Relaxed point defects in KSc3S5 (Pnma)

Each is one defect in a periodic cell, named by the atoms that it adds and removes. Nearby atoms may have rearranged, and its site needn't be the most stable one. Unless it was free, the lattice is the bulk crystal's, which may come from another functional.

K in place of one Sc atom (K13S60Sc35, charge -2), loosely relaxed in r2SCAN+rVV10:
108
Lattice="11.2041 0 0 0 11.2455 0 0 0 19.6013" pbc="T T T"
Sc 1.832 6.528 0.312
Sc 1.833 10.335 0.314
K 2.045 2.808 0.419
S 8.267 6.556 0.845
S 8.268 10.307 0.845
S 8.283 2.808 0.853
S 0.18 8.431 1.513
S 0.12 0.84 1.566
S 0.12 4.777 1.567
S 3.228 6.552 2.382
S 3.229 10.31 2.384
K 5.935 0.914 2.489
K 5.935 4.702 2.486
K 5.889 8.432 2.493
S 3.466 2.808 2.895
Sc 9.961 2.809 2.869
Sc 9.932 6.549 2.899
Sc 9.932 10.314 2.899
Sc 1.905 8.431 3.623
Sc 1.963 0.967 3.663
Sc 1.964 4.649 3.663
S 8.743 0.952 3.985
S 8.742 4.666 3.984
S 8.721 8.432 3.97
S 0.487 2.809 4.624
S 0.512 6.567 4.628
S 0.512 10.295 4.629
S 6.099 2.809 5.235
S 6.087 6.549 5.201
S 6.087 10.314 5.201
S 3.139 8.433 5.833
S 3.07 0.904 5.94
S 3.071 4.715 5.94
Sc 7.519 0.938 6.14
Sc 7.519 4.68 6.14
Sc 7.516 8.432 6.122
Sc 4.278 2.81 6.9
Sc 4.299 6.569 6.918
Sc 4.299 10.298 6.918
K 0.246 0.93 7.279
K 0.246 4.688 7.279
K 0.295 8.431 7.262
S 8.824 2.808 7.421
S 8.816 6.565 7.407
S 8.817 10.299 7.407
S 5.784 0.937 8.295
S 5.783 4.682 8.295
S 5.787 8.432 8.29
S 2.671 2.809 8.983
S 2.673 6.566 8.98
S 2.672 10.298 8.98
Sc 7.392 2.81 9.429
Sc 7.396 6.553 9.424
Sc 7.396 10.311 9.424
Sc 3.816 0.934 10.166
Sc 3.816 4.686 10.166
Sc 3.822 8.433 10.168
S 8.536 0.936 10.641
S 8.536 4.683 10.641
S 8.536 8.433 10.634
S 5.425 2.809 11.313
S 5.433 6.556 11.306
S 5.434 10.309 11.306
S 2.377 0.943 12.172
S 2.376 4.677 12.172
S 2.375 8.432 12.158
K 10.916 2.81 12.369
K 10.928 6.559 12.38
K 10.928 10.307 12.38
Sc 6.897 0.939 12.701
Sc 6.897 4.677 12.701
Sc 6.904 8.431 12.691
Sc 3.675 6.557 13.421
Sc 3.675 10.308 13.42
Sc 3.674 2.81 13.453
S 8.063 2.809 13.768
S 8.055 6.555 13.77
S 8.055 10.307 13.771
S 5.09 0.934 14.396
S 5.09 4.686 14.396
S 5.091 8.432 14.369
S 10.679 0.928 15.003
S 10.679 4.69 15.004
S 10.637 8.432 15
S 2.362 6.589 15.488
S 2.362 10.274 15.488
S 2.433 2.808 15.594
Sc 9.277 2.808 15.999
Sc 9.264 6.542 15.983
Sc 9.264 10.322 15.983
Sc 1.319 0.919 16.725
Sc 1.319 4.697 16.725
Sc 1.268 8.431 16.683
K 5.296 6.612 17.017
K 5.297 10.252 17.015
K 5.254 2.809 17.11
S 7.954 0.929 17.229
S 7.954 4.689 17.229
S 7.968 8.432 17.227
S 10.964 2.809 18.009
S 11.006 6.559 18.073
S 11.007 10.304 18.074
S 3.094 0.631 18.514
S 3.095 4.986 18.514
S 2.889 8.432 18.703
Sc 9.442 0.946 19.244
Sc 9.442 4.67 19.245
Sc 9.405 8.431 19.257

Sc in place of one S atom (K12S59Sc37, charge +1, atomic moments summing to 1.4 μB), relaxed in r2SCAN+rVV10:
108
Lattice="11.2041 0 0 0 11.2455 0 0 0 19.6013" pbc="T T T"
Sc 1.533 2.866 0.339
Sc 1.804 6.564 0.312
Sc 1.528 10.259 0.343
Sc 3.778 0.928 0.547
S 8.24 2.821 0.869
S 8.264 6.561 0.857
S 8.242 10.3 0.871
S 0.097 0.938 1.526
S 0.147 4.725 1.529
S 0.144 8.393 1.53
S 3.309 2.736 2.229
S 3.308 10.378 2.236
S 3.26 6.559 2.334
K 5.949 4.703 2.548
K 5.951 8.411 2.546
K 6.209 0.937 2.788
Sc 9.92 2.81 2.901
Sc 9.892 6.56 2.914
Sc 9.918 10.312 2.903
Sc 1.939 0.937 3.639
Sc 1.949 4.725 3.598
Sc 1.949 8.396 3.596
S 8.776 4.675 4.018
S 8.777 8.444 4.018
S 8.899 0.938 4.13
S 0.589 2.829 4.55
S 0.55 6.559 4.582
S 0.589 10.29 4.55
S 6.153 2.81 5.236
S 6.144 6.559 5.211
S 6.153 10.306 5.235
S 3.181 0.937 5.783
S 3.182 4.68 5.765
S 3.181 8.437 5.766
Sc 7.556 0.935 6.242
Sc 7.553 4.692 6.197
Sc 7.553 8.425 6.197
Sc 4.321 2.817 6.901
Sc 4.321 6.56 6.885
Sc 4.32 10.301 6.9
K 0.309 0.936 7.254
K 0.334 4.682 7.281
K 0.334 8.434 7.281
S 8.851 6.559 7.449
S 8.85 2.82 7.464
S 8.85 10.296 7.464
S 5.774 0.935 8.296
S 5.775 4.687 8.288
S 5.774 8.431 8.288
S 2.666 2.809 8.929
S 2.67 6.558 8.924
S 2.667 10.31 8.93
Sc 7.384 6.559 9.445
Sc 7.38 2.815 9.453
Sc 7.38 10.303 9.453
Sc 3.783 0.937 10.168
Sc 3.788 4.683 10.158
Sc 3.787 8.434 10.158
S 8.506 0.937 10.666
S 8.508 4.686 10.664
S 8.509 8.432 10.663
S 5.392 2.813 11.316
S 5.395 6.559 11.306
S 5.39 10.306 11.316
S 2.333 0.938 12.18
S 2.333 4.679 12.167
S 2.334 8.442 12.168
K 10.848 2.811 12.256
K 10.874 6.561 12.268
K 10.849 10.309 12.255
Sc 6.862 0.936 12.689
Sc 6.869 4.69 12.695
Sc 6.869 8.428 12.693
Sc 3.626 2.815 13.437
Sc 3.633 6.561 13.407
Sc 3.626 10.307 13.437
S 8.02 2.81 13.787
S 8.048 6.56 13.775
S 8.02 10.307 13.788
S 5.052 0.939 14.368
S 5.05 4.703 14.368
S 5.05 8.418 14.367
S 10.707 0.939 14.977
S 10.724 4.673 14.973
S 10.724 8.449 14.973
S 2.471 6.561 15.632
S 2.521 2.772 15.714
S 2.521 10.35 15.714
Sc 9.287 2.821 15.927
Sc 9.314 6.561 15.922
Sc 9.288 10.302 15.927
Sc 1.237 0.938 16.707
Sc 1.31 4.681 16.689
Sc 1.31 8.44 16.69
K 5.458 2.89 16.847
K 5.461 10.232 16.842
K 5.294 6.562 17.099
S 7.962 0.94 17.194
S 8.003 4.707 17.194
S 8.002 8.416 17.192
S 10.964 2.795 18.052
S 11.027 6.562 18.081
S 10.965 10.326 18.052
S 2.907 4.63 18.757
S 2.907 8.496 18.757
Sc 9.346 0.938 19.234
Sc 9.395 4.694 19.227
Sc 9.392 8.427 19.225

Sc in place of one S atom (K12S59Sc37, charge +3), relaxed in r2SCAN+rVV10:
108
Lattice="11.2041 0 0 0 11.2455 0 0 0 19.6013" pbc="T T T"
Sc 1.763 2.845 0.438
Sc 1.763 10.271 0.439
Sc 1.744 6.559 0.481
S 8.266 2.814 0.628
S 8.264 10.303 0.631
S 8.235 6.56 0.672
K 5.781 0.941 0.77
S 0.087 4.639 1.573
S 0.083 8.479 1.571
K 5.632 4.7 2.301
K 5.637 8.417 2.298
S 3.018 6.558 2.616
S 3.069 2.653 2.661
S 3.069 10.463 2.662
Sc 9.578 2.866 2.828
Sc 9.715 6.558 2.806
Sc 9.579 10.255 2.829
S 8.224 0.938 3.637
Sc 1.314 0.936 3.688
Sc 1.646 4.707 3.784
S 8.373 4.735 3.807
Sc 1.648 8.41 3.782
S 8.377 8.383 3.81
Sc 4.444 0.936 4.113
S 0.103 2.831 4.651
S 0.192 6.559 4.669
S 0.104 10.285 4.652
S 5.739 2.769 5.117
S 5.754 6.558 5.135
S 5.739 10.347 5.115
S 2.8 0.935 5.897
Sc 7.376 0.935 6.025
S 2.816 4.651 5.99
Sc 7.254 4.743 6.039
Sc 7.253 8.372 6.039
S 2.818 8.465 5.988
Sc 4.058 6.558 6.965
Sc 4.069 2.855 7.077
Sc 4.069 10.261 7.077
S 8.583 2.828 7.183
S 8.589 6.558 7.213
S 8.581 10.287 7.185
K 0.004 0.934 7.514
K 0.023 4.698 7.49
K 0.024 8.416 7.489
S 5.639 0.936 8.216
S 5.62 4.671 8.226
S 5.623 8.443 8.226
S 2.55 2.795 9.106
S 2.56 6.557 9.101
S 2.549 10.321 9.106
Sc 7.306 2.805 9.344
Sc 7.306 10.313 9.345
Sc 7.306 6.555 9.366
Sc 3.813 0.935 10.268
Sc 3.778 4.698 10.268
Sc 3.776 8.417 10.266
S 8.544 0.937 10.445
S 8.54 4.68 10.446
S 8.537 8.433 10.442
S 5.474 2.81 11.296
S 5.471 6.559 11.288
S 5.473 10.302 11.297
K 11.064 2.807 12.191
K 11.074 6.559 12.17
K 11.065 10.31 12.191
S 2.488 0.936 12.325
S 2.475 4.68 12.336
S 2.475 8.435 12.335
Sc 7.038 0.934 12.623
Sc 7.041 4.681 12.625
Sc 7.042 8.434 12.625
Sc 3.829 2.812 13.524
Sc 3.822 6.557 13.538
Sc 3.828 10.304 13.525
S 8.277 2.808 13.632
S 8.295 6.557 13.608
S 8.278 10.307 13.633
S 5.305 0.935 14.385
S 5.306 4.696 14.385
S 5.306 8.42 14.385
S 10.945 0.936 14.968
S 10.973 4.681 14.972
S 10.972 8.436 14.972
S 2.72 2.814 15.776
Sc 9.49 2.821 15.827
S 2.739 6.557 15.803
Sc 9.492 6.558 15.816
S 2.718 10.301 15.776
Sc 9.49 10.297 15.828
Sc 1.472 0.935 16.745
Sc 1.481 4.686 16.774
Sc 1.48 8.427 16.773
K 5.591 2.866 16.938
K 5.59 10.253 16.939
S 8.164 4.692 17.042
S 8.163 8.426 17.04
S 8.137 0.937 17.063
K 5.55 6.559 17.177
S 11.153 2.797 18.116
S 11.147 6.559 18.082
S 11.155 10.321 18.116
S 2.94 0.935 18.95
S 3.012 4.683 18.98
S 3.012 8.434 18.978
Sc 9.499 0.935 19.084
Sc 9.471 4.709 19.117
Sc 9.471 8.41 19.115

Sc in place of one S atom (K12S59Sc37, charge +5), loosely relaxed in r2SCAN+rVV10:
108
Lattice="11.2041 0 0 0 11.2455 0 0 0 19.6013" pbc="T T T"
Sc 1.852 6.56 0.451
S 8.311 2.839 0.588
Sc 1.577 3.025 0.593
Sc 1.577 10.094 0.593
S 8.31 10.279 0.589
S 8.295 6.56 0.654
K 5.892 0.937 0.758
S 0.122 0.936 1.482
S 0.101 4.72 1.586
S 0.101 8.399 1.584
K 5.681 4.706 2.301
K 5.685 8.411 2.302
S 3.127 2.643 2.577
S 3.057 6.56 2.61
S 3.128 10.477 2.575
Sc 9.598 2.813 2.827
Sc 9.597 10.308 2.827
Sc 9.67 6.56 2.865
S 8.193 0.938 3.617
Sc 1.377 0.937 3.722
Sc 1.704 4.732 3.831
S 8.406 4.687 3.808
Sc 1.706 8.388 3.83
S 8.409 8.433 3.812
Sc 4.521 0.938 4.114
S 0.147 2.844 4.637
S 0.148 10.274 4.636
S 0.211 6.561 4.662
S 5.776 2.775 5.12
S 5.801 6.56 5.13
S 5.777 10.346 5.119
S 2.858 0.938 5.882
S 2.864 4.654 5.989
S 2.866 8.467 5.989
Sc 7.406 0.937 6.065
Sc 7.287 4.752 6.066
Sc 7.286 8.368 6.066
Sc 4.114 6.56 6.97
Sc 4.109 2.852 7.087
Sc 4.109 10.27 7.087
S 8.618 2.833 7.189
S 8.636 6.56 7.217
S 8.618 10.286 7.189
K 0.056 0.936 7.52
K 0.074 4.699 7.512
K 0.075 8.42 7.511
S 5.668 0.938 8.209
S 5.652 4.672 8.224
S 5.651 8.448 8.224
S 2.564 2.793 9.09
S 2.583 6.561 9.079
S 2.563 10.326 9.088
Sc 7.326 2.807 9.347
Sc 7.325 10.313 9.346
Sc 7.328 6.56 9.358
Sc 3.82 0.937 10.263
Sc 3.784 4.699 10.255
Sc 3.783 8.423 10.255
S 8.56 0.937 10.447
S 8.549 4.686 10.447
S 8.549 8.434 10.447
S 5.473 2.816 11.289
S 5.476 6.561 11.275
S 5.475 10.303 11.29
K 11.024 2.826 12.026
K 11.025 10.294 12.025
K 11.051 6.56 12.067
S 2.475 0.938 12.315
S 2.46 4.674 12.317
S 2.46 8.446 12.317
Sc 7.027 0.937 12.59
Sc 7.034 4.699 12.606
Sc 7.034 8.419 12.606
Sc 3.806 2.815 13.515
Sc 3.787 6.56 13.51
Sc 3.807 10.306 13.513
S 8.261 2.818 13.622
S 8.305 6.559 13.615
S 8.261 10.3 13.622
S 5.295 0.937 14.341
S 5.284 4.708 14.345
S 5.284 8.412 14.346
S 10.936 0.936 14.76
S 11.077 4.659 14.921
S 11.077 8.457 14.921
Sc 9.527 2.85 15.734
Sc 9.609 6.558 15.738
Sc 9.528 10.267 15.734
S 2.811 6.559 15.848
S 2.847 2.756 15.899
S 2.845 10.362 15.897
Sc 1.343 0.937 16.491
K 5.818 2.889 16.749
Sc 1.543 4.673 16.756
Sc 1.544 8.445 16.756
K 5.816 10.232 16.75
S 8.242 0.936 16.993
S 8.283 4.712 16.992
S 8.283 8.407 16.991
K 5.673 6.56 17.067
S 0.075 2.756 18.077
S 0.025 6.56 18.072
S 0.075 10.363 18.077
S 3.037 4.594 19.024
S 3.037 8.524 19.023
Sc 9.536 0.936 19.057
Sc 9.524 4.729 19.083
Sc 9.523 8.39 19.082

Sc in place of one S atom (K12S59Sc37, charge -1, atomic moments summing to 1.4 μB), relaxed in r2SCAN+rVV10:
108
Lattice="11.2041 0 0 0 11.2455 0 0 0 19.6013" pbc="T T T"
Sc 1.531 2.857 0.335
Sc 1.783 6.557 0.315
Sc 1.524 10.255 0.337
Sc 3.755 0.935 0.504
S 8.255 2.819 0.884
S 8.273 6.559 0.874
S 8.256 10.301 0.885
S 0.122 0.936 1.516
S 0.166 4.729 1.525
S 0.165 8.388 1.528
S 3.326 2.741 2.224
S 3.326 10.377 2.224
S 3.297 6.559 2.309
K 5.999 4.698 2.535
K 5.998 8.417 2.533
K 6.248 0.937 2.749
Sc 9.972 2.802 2.864
Sc 9.942 6.557 2.886
Sc 9.97 10.315 2.867
Sc 1.972 0.936 3.601
Sc 1.978 4.71 3.554
Sc 1.978 8.406 3.556
S 8.821 4.67 4.039
S 8.819 8.444 4.037
S 8.929 0.937 4.141
S 0.619 2.825 4.542
S 0.619 10.292 4.541
S 0.595 6.558 4.567
S 6.162 2.807 5.23
S 6.155 6.558 5.208
S 6.162 10.31 5.23
S 3.195 0.937 5.777
S 3.201 4.682 5.758
S 3.201 8.437 5.758
Sc 7.578 0.935 6.219
Sc 7.574 4.69 6.172
Sc 7.573 8.427 6.171
Sc 4.33 2.817 6.896
Sc 4.33 6.559 6.882
Sc 4.329 10.301 6.896
K 0.311 0.936 7.192
K 0.34 4.685 7.215
K 0.339 8.434 7.213
S 8.854 2.82 7.478
S 8.854 6.56 7.463
S 8.855 10.296 7.478
S 5.783 0.935 8.303
S 5.781 4.686 8.295
S 5.781 8.433 8.294
S 2.667 2.809 8.924
S 2.67 6.558 8.921
S 2.668 10.312 8.926
Sc 7.379 6.56 9.446
Sc 7.375 2.815 9.455
Sc 7.376 10.303 9.455
Sc 3.792 0.938 10.165
Sc 3.794 4.684 10.155
Sc 3.794 8.435 10.154
S 8.505 0.937 10.685
S 8.505 4.688 10.683
S 8.507 8.432 10.683
S 5.385 2.815 11.321
S 5.389 6.561 11.31
S 5.383 10.307 11.321
S 2.321 0.938 12.17
S 2.322 4.681 12.16
S 2.323 8.443 12.16
K 10.839 2.811 12.32
K 10.858 6.562 12.323
K 10.837 10.311 12.32
Sc 6.848 0.936 12.695
Sc 6.854 4.687 12.7
Sc 6.854 8.433 12.699
Sc 3.603 2.814 13.449
Sc 3.619 6.563 13.414
Sc 3.603 10.311 13.45
S 8 2.809 13.805
S 8.023 6.561 13.787
S 7.999 10.311 13.807
S 5.036 0.94 14.375
S 5.034 4.701 14.374
S 5.034 8.423 14.375
S 10.674 0.938 15.004
S 10.683 4.679 14.99
S 10.683 8.444 14.989
S 2.424 6.562 15.59
S 2.471 2.766 15.68
S 2.474 10.355 15.684
Sc 9.262 2.821 15.967
Sc 9.269 6.561 15.956
Sc 9.263 10.301 15.967
Sc 1.285 4.686 16.716
Sc 1.282 8.436 16.718
Sc 1.212 0.937 16.757
K 5.398 2.893 16.882
K 5.398 10.231 16.883
K 5.221 6.562 17.125
S 7.936 0.939 17.223
S 7.962 4.707 17.214
S 7.963 8.415 17.214
S 10.956 2.812 18.046
S 10.954 10.308 18.047
S 11.015 6.56 18.076
S 2.92 4.636 18.709
S 2.918 8.49 18.711
Sc 9.391 0.937 19.244
Sc 9.424 4.69 19.233
Sc 9.422 8.43 19.233

Sc in place of one S atom (K12S59Sc37, charge -3), relaxed in r2SCAN+rVV10:
108
Lattice="11.2041 0 0 0 11.2455 0 0 0 19.6013" pbc="T T T"
Sc 1.485 2.828 0.318
Sc 1.76 6.572 0.3
Sc 1.477 10.308 0.338
Sc 3.795 0.851 0.566
S 8.254 2.825 0.91
S 8.256 6.562 0.895
S 8.236 10.299 0.915
S 0.103 0.943 1.531
S 0.173 4.721 1.512
S 0.169 8.396 1.528
S 3.349 2.709 2.152
S 3.35 10.344 2.227
S 3.316 6.55 2.273
K 6.031 4.695 2.558
K 6.028 8.409 2.572
K 6.283 0.945 2.769
Sc 9.991 2.812 2.868
Sc 9.981 6.57 2.86
Sc 9.985 10.321 2.862
Sc 1.987 4.717 3.527
Sc 1.98 8.394 3.517
Sc 1.965 0.933 3.57
S 8.866 4.684 4.059
S 8.863 8.441 4.056
S 8.964 0.942 4.162
S 0.653 2.829 4.541
S 0.644 10.283 4.538
S 0.621 6.543 4.574
S 6.221 2.809 5.234
S 6.214 6.559 5.214
S 6.222 10.309 5.236
S 3.256 0.929 5.709
S 3.257 4.677 5.703
S 3.254 8.433 5.705
Sc 7.625 0.936 6.239
Sc 7.625 4.692 6.186
Sc 7.625 8.427 6.186
Sc 4.364 2.811 6.883
Sc 4.363 6.557 6.871
Sc 4.363 10.293 6.884
K 0.379 0.934 7.178
K 0.399 4.683 7.201
K 0.402 8.43 7.199
S 8.899 2.819 7.501
S 8.896 6.558 7.488
S 8.899 10.297 7.502
S 5.798 0.936 8.29
S 5.796 4.682 8.281
S 5.798 8.43 8.283
S 2.672 2.81 8.868
S 2.673 6.554 8.868
S 2.671 10.31 8.872
Sc 7.361 6.557 9.445
Sc 7.358 2.816 9.453
Sc 7.359 10.303 9.454
Sc 3.806 0.936 10.136
Sc 3.811 4.682 10.128
Sc 3.807 8.432 10.125
S 8.494 0.935 10.706
S 8.495 4.687 10.707
S 8.496 8.429 10.704
S 5.363 2.81 11.305
S 5.364 6.56 11.297
S 5.36 10.308 11.305
S 2.281 0.936 12.121
S 2.283 4.677 12.113
S 2.284 8.442 12.111
K 10.774 2.813 12.338
K 10.771 10.31 12.341
K 10.799 6.562 12.352
Sc 6.809 0.934 12.68
Sc 6.805 4.688 12.681
Sc 6.811 8.436 12.682
Sc 3.555 2.809 13.415
Sc 3.561 6.558 13.386
Sc 3.553 10.309 13.417
S 7.93 2.814 13.835
S 7.954 6.56 13.819
S 7.932 10.308 13.842
S 4.976 0.938 14.354
S 4.969 4.697 14.357
S 4.97 8.418 14.352
S 10.598 0.943 14.991
S 10.618 4.682 14.999
S 10.624 8.445 14.999
S 2.399 2.764 15.642
S 2.355 6.565 15.562
S 2.409 10.358 15.647
Sc 9.199 2.821 15.989
Sc 9.207 6.57 15.98
Sc 9.211 10.302 16.004
Sc 1.137 0.932 16.732
Sc 1.233 4.685 16.71
Sc 1.233 8.441 16.724
K 5.362 10.235 16.844
K 5.339 2.878 16.874
K 5.171 6.562 17.088
S 7.909 4.706 17.248
S 7.893 0.939 17.264
S 7.912 8.41 17.253
S 10.917 2.817 18.041
S 10.917 10.316 18.036
S 10.988 6.567 18.079
S 2.882 4.617 18.692
S 2.891 8.528 18.697
Sc 9.393 0.932 19.273
Sc 9.417 4.697 19.256
Sc 9.44 8.454 19.259

Sc in place of one S atom (K12S59Sc37, charge +2, atomic moments summing to 0.7 μB), relaxed in r2SCAN+rVV10:
108
Lattice="11.2041 0 0 0 11.2455 0 0 0 19.6013" pbc="T T T"
Sc 1.756 2.848 0.437
Sc 1.758 10.263 0.44
Sc 1.749 6.563 0.491
S 8.281 2.81 0.635
S 8.279 10.305 0.636
S 8.241 6.562 0.664
K 5.779 0.941 0.796
S 0.087 4.65 1.566
S 0.078 8.47 1.567
K 5.635 4.69 2.327
K 5.64 8.424 2.326
S 3.069 2.679 2.616
S 3.025 6.559 2.612
S 3.07 10.438 2.618
Sc 9.6 2.856 2.85
Sc 9.712 6.557 2.815
Sc 9.602 10.266 2.85
S 8.219 0.938 3.64
Sc 1.381 0.938 3.702
Sc 1.659 4.695 3.782
S 8.384 4.735 3.824
Sc 1.66 8.425 3.78
S 8.388 8.385 3.823
Sc 4.408 0.933 4.109
S 0.122 2.841 4.648
S 0.123 10.279 4.648
S 0.199 6.561 4.658
S 5.743 2.784 5.139
S 5.764 6.558 5.145
S 5.746 10.33 5.139
S 2.802 0.934 5.942
Sc 7.354 0.934 6.011
S 2.812 4.652 5.994
Sc 7.253 4.726 6.048
Sc 7.255 8.387 6.048
S 2.812 8.463 5.992
Sc 4.057 6.558 6.96
Sc 4.07 2.837 7.072
Sc 4.07 10.278 7.071
S 8.586 2.82 7.198
S 8.587 6.556 7.22
S 8.585 10.295 7.202
K 0.005 0.934 7.47
K 0.015 4.695 7.455
K 0.016 8.42 7.457
S 5.63 0.933 8.24
S 5.619 4.679 8.239
S 5.622 8.437 8.238
S 2.541 2.8 9.116
S 2.562 6.555 9.107
S 2.543 10.317 9.119
Sc 7.295 2.806 9.331
Sc 7.294 10.31 9.336
Sc 7.298 6.557 9.356
Sc 3.796 0.938 10.266
Sc 3.779 4.69 10.259
Sc 3.78 8.422 10.256
S 8.54 0.937 10.445
S 8.536 8.432 10.449
S 8.533 4.682 10.453
S 5.473 2.811 11.304
S 5.466 6.557 11.296
S 5.466 10.304 11.304
K 11.059 2.811 12.186
K 11.068 6.559 12.169
K 11.059 10.307 12.185
S 2.477 0.935 12.336
S 2.475 4.686 12.335
S 2.477 8.431 12.333
Sc 7.036 0.933 12.613
Sc 7.038 4.683 12.62
Sc 7.039 8.433 12.617
Sc 3.826 2.814 13.513
Sc 3.822 6.558 13.532
Sc 3.824 10.302 13.516
S 8.269 2.807 13.642
S 8.288 6.559 13.618
S 8.27 10.307 13.644
S 5.299 0.936 14.378
S 5.303 4.695 14.384
S 5.304 8.421 14.383
S 10.941 0.936 14.956
S 10.968 4.675 14.967
S 10.967 8.442 14.967
S 2.716 2.814 15.765
Sc 9.491 2.817 15.836
S 2.733 6.557 15.796
Sc 9.5 6.558 15.819
S 2.714 10.301 15.768
Sc 9.492 10.3 15.838
Sc 1.465 0.936 16.737
Sc 1.48 4.684 16.773
Sc 1.478 8.428 16.772
K 5.595 2.867 16.921
K 5.595 10.249 16.92
S 8.171 4.695 17.046
S 8.169 8.421 17.044
S 8.135 0.937 17.066
K 5.545 6.558 17.169
S 11.155 2.797 18.104
S 11.149 6.557 18.082
S 11.159 10.321 18.104
S 2.925 0.932 18.933
S 3.004 4.693 18.962
S 3.007 8.426 18.955
Sc 9.507 0.934 19.093
Sc 9.477 4.703 19.13
Sc 9.478 8.416 19.126

Sc in place of one S atom (K12S59Sc37, charge +4, atomic moments summing to 0.5 μB), loosely relaxed in r2SCAN+rVV10:
108
Lattice="11.2041 0 0 0 11.2455 0 0 0 19.6013" pbc="T T T"
Sc 1.834 6.558 0.449
Sc 1.64 2.887 0.52
Sc 1.638 10.232 0.521
S 8.271 2.837 0.581
S 8.284 6.559 0.642
S 8.269 10.282 0.582
K 5.794 0.939 0.734
S 0.045 0.937 1.516
S 0.108 4.672 1.558
S 0.109 8.447 1.556
K 5.683 4.699 2.293
K 5.688 8.417 2.293
S 3.124 2.641 2.604
S 3.059 6.56 2.597
S 3.124 10.478 2.602
Sc 9.611 2.808 2.8
Sc 9.699 6.56 2.82
Sc 9.612 10.314 2.8
S 8.187 0.938 3.617
Sc 1.354 0.938 3.711
Sc 1.687 4.722 3.789
S 8.417 4.695 3.796
Sc 1.689 8.399 3.789
S 8.421 8.425 3.8
Sc 4.497 0.938 4.113
S 0.138 2.847 4.641
S 0.213 6.561 4.643
S 0.139 10.272 4.64
S 5.765 2.776 5.12
S 5.794 6.56 5.122
S 5.765 10.344 5.116
S 2.841 0.938 5.89
Sc 7.4 0.937 6.041
S 2.851 4.655 5.975
Sc 7.287 4.747 6.038
Sc 7.286 8.372 6.039
S 2.852 8.465 5.976
Sc 4.099 6.56 6.958
Sc 4.095 2.856 7.08
Sc 4.096 10.265 7.079
S 8.613 2.831 7.178
S 8.63 6.56 7.2
S 8.613 10.288 7.178
K 0.038 0.936 7.508
K 0.062 4.701 7.485
K 0.063 8.417 7.485
S 5.661 0.938 8.212
S 5.645 4.672 8.219
S 5.645 8.447 8.219
S 2.567 2.798 9.099
S 2.586 6.56 9.085
S 2.567 10.321 9.097
Sc 7.325 2.807 9.338
Sc 7.327 6.559 9.346
Sc 7.324 10.313 9.337
Sc 3.825 0.936 10.267
Sc 3.796 4.701 10.263
Sc 3.796 8.42 10.263
S 8.563 0.937 10.436
S 8.554 4.687 10.436
S 8.554 8.433 10.435
S 5.486 2.815 11.293
S 5.493 6.561 11.281
S 5.487 10.304 11.294
K 11.053 2.819 12.074
K 11.081 6.562 12.091
K 11.053 10.302 12.072
S 2.495 0.938 12.328
S 2.484 4.677 12.332
S 2.484 8.443 12.332
Sc 7.051 0.937 12.6
Sc 7.059 4.691 12.612
Sc 7.059 8.427 12.612
Sc 3.828 2.813 13.533
Sc 3.822 6.561 13.523
Sc 3.827 10.308 13.532
S 8.292 2.813 13.626
S 8.326 6.559 13.606
S 8.292 10.306 13.625
S 5.32 0.937 14.36
S 5.313 4.704 14.36
S 5.313 8.417 14.36
S 10.975 0.937 14.839
S 11.075 4.665 14.926
S 11.074 8.453 14.926
Sc 9.548 2.844 15.77
S 2.813 6.559 15.839
Sc 9.605 6.559 15.755
Sc 9.547 10.275 15.769
S 2.838 2.76 15.891
S 2.836 10.359 15.889
Sc 1.379 0.937 16.617
K 5.786 2.897 16.806
Sc 1.546 4.675 16.761
Sc 1.546 8.443 16.76
K 5.786 10.224 16.807
S 8.213 0.937 16.99
S 8.267 4.716 16.993
S 8.267 8.403 16.993
K 5.657 6.561 17.106
S 0.017 2.783 18.065
S 0.022 6.559 18.066
S 0.017 10.336 18.064
S 3.037 4.593 19.013
S 3.035 8.526 19.014
Sc 9.506 0.937 19.056
Sc 9.524 4.716 19.087
Sc 9.523 8.402 19.088
